Relaxed structures: BaReO3

The amount of Fe in strained BaReO3 was varied, by putting it in place of one Re atom in cells of 35 and 20 atoms. In each cell the atoms and the lattice normal to the strained plane relaxed.

BaReO3 (R-3m), under +1.5% of biaxial strain in the (111) plane (on the ordered crystal's own axes), relaxed in PBE (Quantum ESPRESSO):
{"group": "R-3m", "cell": {"a": 5.809, "c": 6.926}, "sites": [["Ba", "3a", 0, 0, 0], ["O", "9e", 0, 0.5, 0], ["Re", "3b", 0, 0, 0.5]]}

Fe substituting for Re in BaReO3 (R-3m), under +1.5% of biaxial strain in the (111) plane (on the ordered crystal's own axes), 25% Fe, relaxed in PBE (Quantum ESPRESSO) (doubtful):
{"group": "R-3m", "cell": {"a": 11.619, "c": 6.877}, "sites": [["Ba", "3a", 0, 0, 0], ["Ba", "9e", 0, 0.5, 0], ["Fe", "3b", 0, 0, 0.5], ["O", "18f", 0, 0.2505, 0], ["O", "18h", 0.0857, 0.1715, 0.6702], ["Re", "9d", 0, 0.5, 0.5]]}
